Relaxed point defects in BaZnBiAs (I4/mmm)

Each is one defect in a periodic cell, named by the atoms that it adds and removes. Nearby atoms may have rearranged, and its site needn't be the most stable one. Unless it was free, the lattice is the bulk crystal's, which may come from another functional.

One interstitial Cl atom (As16Ba16Bi16ClZn16), relaxed in r2SCAN+rVV10 with the lattice free:
65
Lattice="0.0003 8.7381 0.0922 -8.8177 -8.7378 -0.0911 -17.6316 -17.2427 23.9022" pbc="T T T"
Bi -4.358 2.172 0.046
Bi -6.557 -4.357 0.13
Bi -4.36 -1.876 0.08
Bi -8.769 -6.579 0.168
Bi -2.161 4.382 0.22
Cl -8.767 -1.26 2.436
Ba -6.394 0.347 2.576
Ba -2.323 0.345 2.575
Ba -8.768 -4.151 3.246
Ba -4.359 -4.089 3.232
As -11.045 -10.74 4.834
As -10.992 -6.241 4.857
As -6.543 -6.241 4.857
As -6.49 -2.002 4.926
Zn -13.176 -10.719 6.212
Zn -10.999 -8.52 6.156
Zn -8.767 -6.361 6.187
Zn -13.176 -6.349 6.231
Zn -8.767 -1.937 6.185
Zn -6.536 0.218 6.248
Zn -11.017 -4.141 6.312
Zn -6.518 -4.141 6.312
As -13.176 -8.525 7.643
As -8.767 -8.536 7.572
As -13.176 -12.942 7.693
As -8.767 -4.165 7.66
Ba -15.391 -15.117 9.015
Ba -15.388 -10.734 9.043
Ba -10.963 -10.734 9.042
Ba -10.96 -6.379 9.107
Bi -17.584 -15.299 11.954
Bi -15.535 -12.956 11.967
Bi -13.175 -10.931 11.979
Bi -17.584 -10.615 11.986
Bi -15.22 -8.588 12.009
Bi -11.13 -8.589 12.009
Bi -13.175 -6.245 12.046
Bi -10.815 -4.218 12.059
Ba -19.786 -15.179 14.841
Ba -19.786 -10.795 14.879
Ba -15.381 -10.795 14.879
Ba -15.381 -6.441 14.933
As -17.583 -12.998 16.312
As -13.174 -4.26 16.349
As -13.175 -8.632 16.443
As -17.583 -8.64 16.522
Zn -19.837 -17.403 17.712
Zn -17.583 -15.111 17.722
Zn -19.827 -13.007 17.742
Zn -15.34 -13.007 17.741
Zn -17.583 -10.95 17.803
Zn -13.175 -10.925 17.779
Zn -15.33 -8.665 17.804
Zn -13.174 -6.358 17.817
As -19.82 -15.151 19.137
As -19.816 -10.91 19.208
As -15.35 -10.91 19.207
As -15.347 -6.413 19.229
Ba -17.583 -8.684 20.331
Ba -21.992 -17.358 20.448
Ba -17.583 -13.225 20.827
Ba -21.992 -12.929 21.073
Bi -24.298 -17.256 23.055
Bi -19.684 -17.259 23.054
Bi -17.58 -10.733 23.16
